Relaxed structures from a DFT study of Y in place of Al at the 180° domain wall on (21-30) in wurtzite AlN

They can include metastable forms and reference structures, such as a clean host or a free molecule. Learned potentials proposed many of the starting structures, and made any amorphous part.

The defect with the wall at one place (Al107N108Y), relaxed in r2SCAN+rVV10:
216
Lattice="10.0516 0 0 0 8.0474 0 -0.0002 2.8696 26.946" pbc="T T T"
N 2.691 0.24 0.368
Al 4.591 0.248 0.373
N 7.716 0.24 0.37
Al 9.617 0.249 0.372
N 0.178 1.937 0.697
Al 2.079 1.929 0.702
N 5.203 1.938 0.701
Al 7.104 1.929 0.703
N 2.689 5.421 1.37
Al 4.596 5.42 1.378
N 7.713 5.421 1.371
Al 9.621 5.421 1.373
N 0.193 7.131 1.662
Al 2.068 7.127 1.658
N 5.218 7.131 1.667
Al 7.092 7.127 1.66
N 2.704 2.541 2.331
Al 4.583 2.537 2.329
N 7.729 2.541 2.333
Al 9.609 2.537 2.323
N 0.193 4.252 2.653
Al 2.073 4.259 2.655
N 5.217 4.252 2.665
Al 7.097 4.259 2.658
N 2.699 7.711 3.32
Al 4.587 7.711 3.327
N 7.724 7.711 3.321
Al 9.613 7.712 3.32
N 0.188 1.384 3.644
Al 2.077 1.384 3.653
N 5.213 1.385 3.656
Al 7.102 1.384 3.655
N 2.703 4.833 4.314
Al 4.59 4.832 4.323
N 7.726 4.833 4.316
Al 9.614 4.834 4.304
N 0.188 6.554 4.634
Al 2.08 6.557 4.641
N 5.214 6.556 4.646
Al 7.105 6.558 4.643
N 2.704 1.959 5.308
Al 4.593 1.958 5.314
N 7.728 1.961 5.31
Al 9.619 1.958 5.298
N 0.193 3.68 5.609
Al 2.082 3.683 5.634
N 5.216 3.681 5.644
Al 7.103 3.683 5.638
N 2.704 7.131 6.3
Al 4.594 7.131 6.305
N 7.73 7.133 6.302
Al 9.62 7.13 6.292
N 0.194 0.803 6.614
Al 2.083 0.807 6.63
N 5.218 0.807 6.639
Al 7.109 0.809 6.635
N 2.712 4.258 7.289
Al 4.599 4.256 7.305
N 7.727 4.261 7.295
Al 9.617 4.26 7.253
N 0.193 5.971 7.606
Al 2.083 5.977 7.62
N 5.217 5.983 7.632
Al 7.104 5.984 7.623
N 2.707 1.38 8.289
Al 4.597 1.382 8.297
N 7.737 1.383 8.292
Al 9.631 1.38 8.268
N 0.197 3.115 8.547
Al 2.085 3.106 8.607
N 5.226 3.103 8.632
Al 7.112 3.105 8.619
Al 9.617 6.532 9.264
N 2.711 6.552 9.281
Al 4.591 6.555 9.294
N 7.736 6.559 9.282
N 0.203 8.232 9.56
Al 2.082 8.268 9.611
N 5.228 8.275 9.625
Al 7.105 8.278 9.616
Al 9.628 3.699 10.196
N 2.743 3.695 10.258
Al 4.609 3.692 10.296
N 7.748 3.694 10.282
N 0.18 5.401 10.595
Al 2.096 5.392 10.584
N 5.209 5.402 10.592
Al 7.117 5.407 10.584
N 2.725 8.85 11.238
N 7.728 8.881 11.246
Al 9.631 8.861 11.168
N 0.278 2.462 11.313
Al 4.618 8.881 11.266
Al 2.142 2.505 11.532
N 5.243 2.534 11.608
Al 7.132 2.528 11.584
N 2.181 5.988 12.341
Al 5.299 6.012 12.34
N 7.188 6.025 12.328
Al 0.277 6.084 12.335
Al 2.785 7.687 12.678
N 4.684 7.695 12.689
Al 7.829 7.708 12.681
N 9.74 7.789 12.671
Y 0.056 3.092 13.335
N 2.316 3.088 13.285
Al 5.314 3.117 13.364
N 7.322 3.119 13.364
Al 2.825 4.819 13.628
N 4.713 4.841 13.655
Al 7.763 4.922 13.677
N 9.601 5.127 13.705
N 7.166 8.249 14.327
N 2.158 8.279 14.326
Al 5.296 8.263 14.327
Al 0.268 8.222 14.386
Al 2.817 1.951 14.64
Al 7.749 1.905 14.744
N 4.712 1.95 14.669
N 9.582 1.76 14.91
N 2.167 5.39 15.301
Al 5.28 5.412 15.343
Al 0.274 5.435 15.366
N 7.155 5.412 15.359
Al 2.775 7.123 15.659
N 4.659 7.133 15.666
Al 7.814 7.126 15.681
N 9.698 7.112 15.737
N 2.16 2.515 16.31
Al 5.277 2.531 16.349
Al 0.264 2.484 16.412
N 7.149 2.533 16.373
Al 2.768 4.247 16.646
N 9.699 4.231 16.652
N 4.655 4.255 16.657
Al 7.799 4.251 16.662
N 2.156 7.697 17.323
Al 5.289 7.704 17.324
N 7.179 7.709 17.331
Al 0.265 7.706 17.367
Al 2.776 9.421 17.655
N 4.66 9.422 17.664
Al 7.807 9.427 17.683
N 9.694 9.414 17.744
Al 0.262 4.822 18.322
N 2.152 4.824 18.308
Al 5.292 4.828 18.315
N 7.184 4.829 18.322
Al 2.78 6.547 18.647
N 4.67 6.55 18.649
N 9.693 6.539 18.671
Al 7.805 6.552 18.655
N 2.162 10.001 19.318
Al 5.29 10 19.32
N 7.178 10.002 19.333
Al 0.274 10.001 19.365
Al 2.782 3.679 19.639
N 4.671 3.679 19.64
Al 7.806 3.678 19.649
N 9.696 3.679 19.655
Al 0.269 7.123 20.322
N 2.16 7.126 20.306
Al 5.295 7.126 20.307
N 7.184 7.128 20.312
Al 2.785 8.848 20.641
N 4.672 8.848 20.643
Al 7.808 8.85 20.651
N 9.698 8.842 20.669
Al 0.271 4.256 21.308
N 2.161 4.254 21.297
Al 5.297 4.253 21.299
N 7.186 4.255 21.304
Al 2.785 5.976 21.631
N 4.674 5.975 21.631
Al 7.81 5.977 21.635
N 9.699 5.974 21.642
Al 0.273 9.424 22.316
N 2.164 9.427 22.3
Al 5.297 9.425 22.3
N 7.187 9.427 22.306
Al 2.788 3.104 22.62
N 4.676 3.104 22.622
Al 7.813 3.104 22.624
N 9.702 3.103 22.628
Al 0.275 6.552 23.293
N 2.165 6.55 23.288
Al 5.3 6.551 23.286
N 7.19 6.551 23.291
Al 2.791 8.271 23.618
N 4.678 8.272 23.622
Al 7.815 8.271 23.622
N 9.704 8.27 23.632
Al 0.279 3.678 24.287
N 2.16 3.684 24.277
Al 5.305 3.677 24.283
N 7.185 3.684 24.28
Al 2.795 5.399 24.614
N 4.674 5.395 24.609
Al 7.82 5.399 24.616
N 9.699 5.394 24.613
Al 0.285 8.856 25.288
N 2.159 8.852 25.276
Al 5.31 8.856 25.283
N 7.183 8.852 25.279
Al 2.782 10.563 25.564
N 4.69 10.563 25.57
Al 7.807 10.563 25.566
N 9.715 10.563 25.572
Al 0.273 6.008 26.24
N 2.175 5.999 26.241
Al 5.298 6.007 26.239
N 7.199 5.998 26.243
Al 2.787 7.688 26.569
N 4.687 7.696 26.573
Al 7.81 7.687 26.57
N 9.711 7.695 26.573

The defect with the wall at one place (Al107N108Y), relaxed in r2SCAN+rVV10:
216
Lattice="10.0516 0 0 0 8.0474 0 -0.0002 2.8696 26.946" pbc="T T T"
N 2.692 0.24 0.369
Al 4.592 0.248 0.373
N 7.717 0.24 0.37
Al 9.617 0.249 0.372
N 0.179 1.937 0.698
Al 2.08 1.929 0.703
N 5.203 1.938 0.701
Al 7.104 1.929 0.703
N 2.689 5.422 1.369
Al 4.596 5.421 1.377
N 7.713 5.422 1.37
Al 9.621 5.422 1.372
N 0.194 7.131 1.664
Al 2.068 7.128 1.659
N 5.218 7.132 1.668
Al 7.092 7.128 1.659
N 2.703 2.542 2.332
Al 4.582 2.538 2.329
N 7.728 2.542 2.332
Al 9.609 2.538 2.323
N 0.192 4.253 2.652
Al 2.073 4.26 2.655
N 5.217 4.253 2.664
Al 7.096 4.26 2.655
N 2.698 7.712 3.32
Al 4.586 7.713 3.326
N 7.723 7.712 3.32
Al 9.612 7.712 3.321
N 0.187 1.384 3.645
Al 2.076 1.385 3.654
N 5.212 1.386 3.655
Al 7.101 1.385 3.655
N 2.702 4.835 4.313
Al 4.588 4.834 4.32
N 7.725 4.835 4.314
Al 9.613 4.835 4.302
N 0.187 6.556 4.636
Al 2.079 6.558 4.643
N 5.213 6.558 4.646
Al 7.104 6.56 4.642
N 2.702 1.96 5.309
Al 4.591 1.96 5.312
N 7.727 1.962 5.31
Al 9.617 1.958 5.298
N 0.191 3.681 5.607
Al 2.08 3.684 5.632
N 5.214 3.683 5.641
Al 7.101 3.684 5.633
N 2.702 7.134 6.303
Al 4.591 7.134 6.304
N 7.728 7.136 6.3
Al 9.619 7.133 6.294
N 0.192 0.806 6.617
Al 2.08 0.809 6.632
N 5.216 0.81 6.639
Al 7.107 0.811 6.635
Al 9.613 4.261 7.248
N 2.71 4.26 7.285
Al 4.595 4.259 7.298
N 7.724 4.263 7.288
N 0.191 5.97 7.607
Al 2.082 5.978 7.625
N 5.214 5.985 7.631
Al 7.102 5.985 7.62
N 2.703 1.385 8.294
Al 4.596 1.386 8.298
N 7.735 1.387 8.294
Al 9.63 1.383 8.274
N 0.195 3.122 8.544
Al 2.082 3.115 8.606
N 5.224 3.11 8.625
Al 7.109 3.111 8.612
N 2.699 6.548 9.287
Al 9.617 6.531 9.261
Al 4.587 6.561 9.287
N 7.728 6.556 9.277
N 0.193 8.234 9.564
Al 2.08 8.27 9.609
N 5.22 8.283 9.625
Al 7.107 8.28 9.612
Al 9.626 3.696 10.192
N 2.735 3.705 10.254
Al 4.606 3.691 10.287
N 7.741 3.699 10.272
N 0.183 5.408 10.637
Al 2.079 5.407 10.632
N 5.215 5.411 10.614
Al 7.089 5.414 10.601
Al 9.623 8.838 11.201
N 0.27 2.454 11.302
N 2.733 8.833 11.268
Al 4.598 8.868 11.29
N 7.742 8.865 11.277
Al 2.142 2.509 11.521
N 5.235 2.535 11.596
Al 7.132 2.534 11.571
N 7.664 6.032 12.227
Al 9.57 6.103 12.245
N 2.699 6.003 12.269
Al 4.606 6.021 12.254
Al 2.085 7.705 12.591
N 5.19 7.72 12.598
Al 7.085 7.723 12.586
N 0.178 7.78 12.588
Y 0.062 3.099 13.324
N 2.31 3.085 13.279
Al 5.321 3.12 13.353
N 7.315 3.115 13.354
Al 2.822 4.793 13.672
N 4.741 4.829 13.676
Al 7.745 4.907 13.701
N 9.615 5.103 13.753
Al 0.258 8.218 14.411
N 7.174 8.25 14.361
N 2.175 8.278 14.357
Al 5.278 8.271 14.365
Al 2.818 1.942 14.633
Al 7.756 1.898 14.733
N 4.707 1.956 14.662
N 9.586 1.762 14.898
N 2.169 5.389 15.313
Al 5.288 5.411 15.342
Al 0.284 5.431 15.381
N 7.155 5.417 15.366
Al 2.78 7.121 15.66
N 4.655 7.125 15.669
Al 7.822 7.126 15.681
N 9.701 7.107 15.747
N 2.164 2.515 16.307
Al 5.282 2.533 16.345
Al 0.268 2.483 16.407
N 7.155 2.534 16.365
Al 2.775 4.242 16.656
Al 7.805 4.249 16.665
N 9.704 4.227 16.663
N 4.66 4.255 16.661
N 2.16 7.693 17.327
Al 5.295 7.701 17.328
N 7.184 7.706 17.334
Al 0.271 7.705 17.375
Al 2.779 9.419 17.653
N 4.665 9.421 17.659
Al 7.809 9.425 17.678
N 9.697 9.413 17.741
Al 0.266 4.819 18.329
N 2.156 4.822 18.313
Al 5.297 4.826 18.318
N 7.188 4.827 18.324
Al 2.784 6.545 18.651
N 4.674 6.548 18.651
N 9.698 6.537 18.675
Al 7.809 6.551 18.658
N 2.166 9.999 19.317
Al 5.294 9.999 19.318
N 7.181 10.001 19.331
Al 0.277 10 19.363
Al 2.786 3.676 19.642
N 4.674 3.677 19.642
Al 7.809 3.676 19.65
N 9.699 3.676 19.659
Al 0.272 7.122 20.325
N 2.163 7.124 20.309
Al 5.299 7.125 20.309
N 7.187 7.127 20.314
Al 2.788 8.847 20.641
N 4.676 8.847 20.642
Al 7.811 8.849 20.65
N 9.701 8.841 20.669
Al 0.274 4.254 21.311
N 2.164 4.253 21.3
Al 5.299 4.251 21.3
N 7.188 4.254 21.305
Al 2.788 5.975 21.633
N 4.677 5.974 21.632
Al 7.813 5.975 21.637
N 9.702 5.972 21.645
Al 0.275 9.423 22.316
N 2.167 9.426 22.3
Al 5.299 9.424 22.3
N 7.19 9.427 22.306
Al 2.791 3.103 22.621
N 4.678 3.102 22.623
Al 7.816 3.103 22.625
N 9.704 3.102 22.63
N 2.167 6.549 23.29
N 7.192 6.55 23.292
Al 0.277 6.551 23.295
Al 5.302 6.55 23.287
Al 2.793 8.27 23.618
N 4.68 8.271 23.622
Al 7.817 8.271 23.621
N 9.706 8.27 23.632
Al 0.281 3.677 24.288
N 2.162 3.683 24.278
Al 5.306 3.676 24.283
N 7.187 3.683 24.28
Al 2.796 5.398 24.615
N 4.676 5.394 24.61
Al 7.822 5.398 24.617
N 9.701 5.393 24.614
Al 0.286 8.856 25.288
N 2.16 8.852 25.276
Al 5.311 8.856 25.283
N 7.184 8.852 25.278
Al 2.784 10.563 25.565
N 4.691 10.563 25.571
Al 7.808 10.563 25.566
N 9.716 10.562 25.573
Al 0.274 6.008 26.241
N 2.176 5.998 26.242
Al 5.299 6.007 26.239
N 7.2 5.998 26.244
Al 2.788 7.688 26.569
N 4.688 7.696 26.573
Al 7.811 7.687 26.569
N 9.712 7.695 26.572

The defect with the wall at one place (Al107N108Y), relaxed in r2SCAN+rVV10:
216
Lattice="10.0516 0 0 0 8.0474 0 -0.0002 2.8696 26.946" pbc="T T T"
N 2.696 0.24 0.371
Al 4.596 0.248 0.375
N 7.72 0.24 0.372
Al 9.621 0.249 0.374
N 0.182 1.937 0.699
Al 2.083 1.929 0.704
N 5.207 1.938 0.702
Al 7.108 1.928 0.705
N 2.693 5.422 1.371
Al 4.6 5.421 1.378
N 7.716 5.421 1.372
Al 9.624 5.422 1.374
N 0.197 7.132 1.665
Al 2.071 7.128 1.66
N 5.222 7.132 1.67
Al 7.096 7.128 1.662
N 2.707 2.542 2.333
Al 4.586 2.538 2.329
N 7.732 2.542 2.334
Al 9.612 2.539 2.323
N 0.195 4.254 2.654
Al 2.076 4.261 2.656
N 5.22 4.254 2.665
Al 7.1 4.26 2.659
N 2.701 7.713 3.321
Al 4.59 7.713 3.328
N 7.726 7.712 3.324
Al 9.615 7.713 3.322
N 0.189 1.386 3.645
Al 2.079 1.386 3.654
N 5.215 1.387 3.656
Al 7.104 1.386 3.657
N 2.704 4.837 4.314
Al 4.591 4.835 4.321
N 7.727 4.835 4.318
Al 9.615 4.837 4.304
N 0.189 6.557 4.638
Al 2.081 6.56 4.643
N 5.215 6.559 4.648
Al 7.106 6.56 4.647
N 2.705 1.963 5.309
Al 4.593 1.962 5.312
N 7.729 1.962 5.312
Al 9.619 1.96 5.298
N 0.193 3.683 5.61
Al 2.081 3.687 5.633
N 5.216 3.684 5.641
Al 7.103 3.685 5.641
N 2.704 7.138 6.302
Al 4.593 7.136 6.306
N 7.729 7.134 6.308
Al 9.62 7.134 6.295
N 0.194 0.808 6.614
Al 2.082 0.813 6.631
N 5.217 0.812 6.638
Al 7.107 0.811 6.637
N 2.711 4.265 7.285
Al 4.597 4.262 7.297
N 7.726 4.262 7.298
Al 9.613 4.265 7.25
N 0.192 5.973 7.609
Al 2.084 5.984 7.623
N 5.216 5.985 7.633
Al 7.104 5.984 7.632
N 2.703 1.393 8.292
Al 4.595 1.389 8.295
N 7.736 1.385 8.295
Al 9.628 1.384 8.268
N 0.191 3.122 8.546
Al 2.079 3.121 8.606
N 5.226 3.111 8.621
Al 7.112 3.108 8.627
Al 9.618 6.536 9.265
N 2.705 6.561 9.283
Al 4.597 6.561 9.292
N 7.729 6.552 9.295
N 0.191 8.242 9.56
Al 2.078 8.281 9.607
N 5.222 8.286 9.616
Al 7.106 8.281 9.616
N 2.736 3.719 10.249
Al 9.622 3.694 10.193
Al 4.609 3.703 10.271
N 7.727 3.675 10.301
N 0.181 5.411 10.63
Al 2.082 5.42 10.616
N 5.229 5.419 10.625
Al 7.114 5.405 10.627
Al 9.612 8.85 11.191
N 0.305 2.458 11.305
N 2.733 8.845 11.267
Al 4.6 8.849 11.28
N 7.725 8.862 11.281
Al 2.138 2.525 11.523
N 5.176 2.539 11.613
Al 7.067 2.526 11.638
N 2.727 6.024 12.261
Al 4.591 6.01 12.28
N 7.727 5.972 12.304
Al 9.607 6.079 12.281
Al 2.072 7.727 12.577
N 5.211 7.711 12.587
Al 7.114 7.699 12.594
N 0.157 7.797 12.571
N 2.569 3.132 13.258
Al 4.565 3.137 13.26
N 7.574 3.079 13.319
Y 9.825 3.123 13.262
N 5.139 4.844 13.605
Al 7.059 4.808 13.605
Al 2.153 4.924 13.618
N 0.288 5.138 13.642
Al 5.285 8.291 14.347
Al 0.252 8.21 14.398
N 7.179 8.246 14.362
N 2.158 8.262 14.355
Al 2.754 1.919 14.692
N 4.648 1.942 14.674
Al 7.763 1.887 14.734
N 9.634 1.765 14.896
Al 0.331 5.444 15.428
N 2.243 5.413 15.403
Al 5.267 5.417 15.371
N 7.176 5.398 15.358
Al 2.809 7.137 15.676
N 4.675 7.142 15.663
Al 7.815 7.1 15.665
N 9.686 7.096 15.73
N 2.155 2.523 16.34
Al 5.289 2.526 16.323
Al 0.27 2.487 16.41
N 7.161 2.523 16.358
Al 7.811 4.242 16.648
Al 2.806 4.237 16.683
N 4.678 4.241 16.67
N 9.706 4.229 16.656
N 2.161 7.705 17.334
Al 5.307 7.705 17.328
N 7.192 7.696 17.328
Al 0.268 7.707 17.363
Al 2.788 9.421 17.671
N 4.673 9.424 17.658
Al 7.811 9.417 17.675
N 9.697 9.412 17.74
Al 0.274 4.815 18.332
N 2.163 4.819 18.331
Al 5.312 4.821 18.323
N 7.201 4.819 18.318
N 4.681 6.545 18.645
Al 2.787 6.546 18.652
Al 7.816 6.544 18.653
N 9.707 6.536 18.669
N 2.171 10 19.329
Al 5.301 9.998 19.317
N 7.187 9.996 19.329
Al 0.281 9.996 19.363
N 4.682 3.675 19.646
Al 7.816 3.671 19.648
Al 2.793 3.676 19.655
N 9.705 3.673 19.66
Al 0.279 7.12 20.322
N 2.169 7.124 20.312
Al 5.304 7.122 20.306
N 7.194 7.122 20.31
Al 2.794 8.845 20.648
N 4.682 8.845 20.642
Al 7.816 8.844 20.648
N 9.706 8.838 20.67
Al 5.306 4.249 21.303
Al 0.279 4.251 21.312
N 2.169 4.252 21.309
N 7.195 4.25 21.304
Al 2.794 5.974 21.636
N 4.683 5.972 21.632
Al 7.818 5.973 21.635
N 9.707 5.971 21.643
Al 0.28 9.421 22.316
N 2.172 9.424 22.305
Al 5.305 9.422 22.3
N 7.195 9.424 22.305
Al 2.796 3.101 22.627
N 4.684 3.1 22.625
Al 7.821 3.1 22.625
N 9.709 3.099 22.632
Al 0.282 6.549 23.294
N 2.172 6.548 23.292
Al 5.308 6.549 23.287
N 7.197 6.548 23.291
Al 2.798 8.269 23.621
N 4.686 8.27 23.623
Al 7.822 8.268 23.622
N 9.711 8.268 23.633
Al 0.286 3.675 24.289
N 2.166 3.682 24.282
Al 5.312 3.675 24.285
N 7.192 3.682 24.281
Al 2.801 5.397 24.617
N 4.681 5.393 24.61
Al 7.826 5.396 24.617
N 9.706 5.392 24.614
Al 0.29 8.855 25.289
N 2.165 8.851 25.279
Al 5.316 8.855 25.284
N 7.189 8.851 25.279
Al 2.788 10.562 25.568
N 4.696 10.562 25.573
Al 7.812 10.561 25.567
N 9.72 10.561 25.575
Al 0.278 6.007 26.241
N 2.18 5.998 26.244
Al 5.303 6.006 26.24
N 7.205 5.997 26.244
Al 2.792 7.687 26.571
N 4.692 7.695 26.575
Al 7.815 7.686 26.571
N 9.715 7.694 26.574

The defect with the wall at one place (Al107N108Y), relaxed in r2SCAN+rVV10:
216
Lattice="10.0516 0 0 0 8.0474 0 -0.0002 2.8696 26.946" pbc="T T T"
N 2.696 0.24 0.372
Al 4.596 0.249 0.376
N 7.72 0.239 0.369
Al 9.621 0.249 0.373
N 0.181 1.938 0.699
Al 2.083 1.928 0.705
N 5.207 1.94 0.703
Al 7.109 1.928 0.704
N 2.691 5.421 1.373
Al 4.598 5.421 1.381
N 7.714 5.42 1.371
Al 9.623 5.422 1.375
N 0.194 7.132 1.666
Al 2.069 7.127 1.661
N 5.22 7.133 1.671
Al 7.094 7.127 1.66
N 2.703 2.541 2.335
Al 4.583 2.538 2.331
N 7.729 2.541 2.335
Al 9.609 2.538 2.325
N 0.191 4.253 2.658
Al 2.072 4.259 2.659
N 5.216 4.253 2.668
Al 7.096 4.259 2.659
N 2.696 7.711 3.323
Al 4.585 7.712 3.329
N 7.721 7.711 3.323
Al 9.61 7.712 3.323
N 0.184 1.385 3.648
Al 2.074 1.384 3.657
N 5.209 1.386 3.658
Al 7.099 1.384 3.657
N 2.697 4.834 4.318
Al 4.584 4.833 4.324
N 7.721 4.833 4.319
Al 9.609 4.834 4.31
N 0.182 6.556 4.639
Al 2.074 6.558 4.645
N 5.208 6.557 4.649
Al 7.099 6.558 4.646
N 2.696 1.96 5.312
Al 4.584 1.959 5.314
N 7.72 1.96 5.313
Al 9.611 1.958 5.302
N 0.183 3.681 5.62
Al 2.072 3.684 5.638
N 5.207 3.682 5.644
Al 7.095 3.683 5.641
N 2.694 7.134 6.304
Al 4.583 7.133 6.307
N 7.719 7.133 6.306
Al 9.61 7.132 6.296
N 0.182 0.806 6.621
Al 2.072 0.809 6.636
N 5.206 0.809 6.641
Al 7.096 0.809 6.637
N 2.696 4.259 7.294
Al 4.584 4.258 7.3
N 7.715 4.26 7.298
Al 9.604 4.261 7.265
N 0.18 5.974 7.612
Al 2.071 5.98 7.625
N 5.205 5.982 7.632
Al 7.093 5.982 7.629
N 2.691 1.387 8.297
Al 4.581 1.386 8.299
N 7.72 1.384 8.295
Al 9.612 1.382 8.275
N 0.176 3.115 8.568
Al 2.065 3.113 8.617
N 5.209 3.109 8.627
Al 7.097 3.108 8.623
Al 9.604 6.541 9.265
N 2.692 6.556 9.283
Al 4.582 6.556 9.29
N 7.716 6.553 9.289
N 0.177 8.249 9.576
Al 2.066 8.277 9.616
N 5.207 8.279 9.622
Al 7.095 8.279 9.618
Al 9.612 3.687 10.22
N 2.701 3.705 10.267
Al 4.574 3.697 10.277
N 7.711 3.677 10.294
N 0.166 5.412 10.616
Al 2.062 5.415 10.613
N 5.211 5.414 10.624
Al 7.098 5.408 10.618
Al 9.609 8.851 11.212
N 2.702 8.835 11.276
Al 4.574 8.842 11.28
N 7.711 8.864 11.28
N 0.266 2.478 11.393
Al 2.11 2.521 11.571
N 5.132 2.532 11.61
Al 7.013 2.524 11.592
N 2.703 6.01 12.256
Al 4.569 6.003 12.274
N 7.717 5.979 12.29
Al 9.608 6.048 12.271
Al 2.054 7.715 12.616
N 5.228 7.711 12.617
Al 7.106 7.711 12.622
N 0.166 7.772 12.598
N 2.628 3.103 13.295
Al 4.547 3.113 13.3
N 7.445 3.101 13.286
Y 9.62 3.101 13.332
Al 6.998 4.843 13.572
Al 2.144 4.882 13.605
N 5.096 4.854 13.61
N 0.276 5.076 13.621
Al 9.632 8.233 14.304
N 2.708 8.253 14.254
Al 4.59 8.284 14.257
N 7.714 8.296 14.27
N 5.109 1.947 14.633
Al 7.002 1.911 14.604
Al 2.149 1.9 14.657
N 0.296 1.755 14.801
N 7.175 5.395 15.332
N 2.237 5.408 15.389
Al 5.272 5.422 15.371
Al 0.338 5.452 15.398
Al 2.814 7.108 15.705
N 4.712 7.127 15.699
Al 7.793 7.083 15.69
N 9.683 7.081 15.738
N 7.189 2.524 16.345
Al 0.346 2.507 16.444
N 2.255 2.547 16.399
Al 5.272 2.539 16.385
Al 7.828 4.234 16.622
N 9.722 4.226 16.632
Al 2.835 4.256 16.684
N 4.698 4.26 16.68
Al 0.286 7.715 17.334
N 2.173 7.715 17.332
Al 5.327 7.707 17.334
N 7.201 7.705 17.328
Al 7.828 9.428 17.649
Al 2.823 9.421 17.687
N 4.696 9.415 17.685
N 9.709 9.419 17.711
Al 0.286 4.827 18.317
N 2.176 4.834 18.33
Al 5.333 4.835 18.33
N 7.223 4.826 18.301
Al 7.836 6.55 18.648
N 9.724 6.548 18.657
Al 2.801 6.554 18.658
N 4.694 6.553 18.655
N 2.182 10.001 19.337
Al 5.325 10.002 19.333
N 7.209 10 19.317
Al 0.292 9.997 19.351
Al 2.804 3.681 19.65
N 4.697 3.68 19.645
Al 7.832 3.677 19.636
N 9.722 3.678 19.645
Al 0.291 7.124 20.314
N 2.182 7.131 20.315
Al 5.317 7.128 20.312
N 7.207 7.126 20.305
Al 7.829 8.849 20.641
N 4.695 8.849 20.65
N 9.718 8.843 20.66
Al 2.806 8.851 20.654
Al 0.291 4.255 21.303
N 2.181 4.255 21.306
Al 5.317 4.253 21.303
N 7.207 4.254 21.295
Al 2.804 5.977 21.636
N 4.694 5.976 21.634
Al 7.83 5.976 21.631
N 9.719 5.974 21.636
Al 0.289 9.424 22.311
N 2.18 9.428 22.309
Al 5.316 9.426 22.306
N 7.206 9.427 22.3
Al 2.804 3.105 22.626
N 4.693 3.104 22.626
Al 7.83 3.104 22.619
N 9.719 3.104 22.624
N 7.205 6.55 23.288
Al 0.289 6.551 23.29
N 2.179 6.551 23.292
Al 5.316 6.552 23.289
Al 2.804 8.271 23.624
N 4.693 8.272 23.626
Al 7.83 8.271 23.618
N 9.718 8.271 23.628
Al 0.291 3.678 24.285
N 2.172 3.684 24.281
Al 5.317 3.678 24.286
N 7.198 3.683 24.276
Al 2.806 5.399 24.618
N 4.686 5.396 24.611
Al 7.831 5.398 24.615
N 9.711 5.395 24.611
Al 0.294 8.857 25.287
N 2.168 8.852 25.28
Al 5.32 8.857 25.287
N 7.193 8.852 25.276
Al 2.791 10.563 25.568
N 4.7 10.564 25.574
Al 7.816 10.563 25.564
N 9.724 10.564 25.572
Al 0.28 6.008 26.24
N 2.182 5.998 26.245
Al 5.305 6.008 26.242
N 7.207 5.996 26.243
Al 2.793 7.687 26.573
N 4.694 7.697 26.577
Al 7.817 7.687 26.57
N 9.717 7.696 26.574
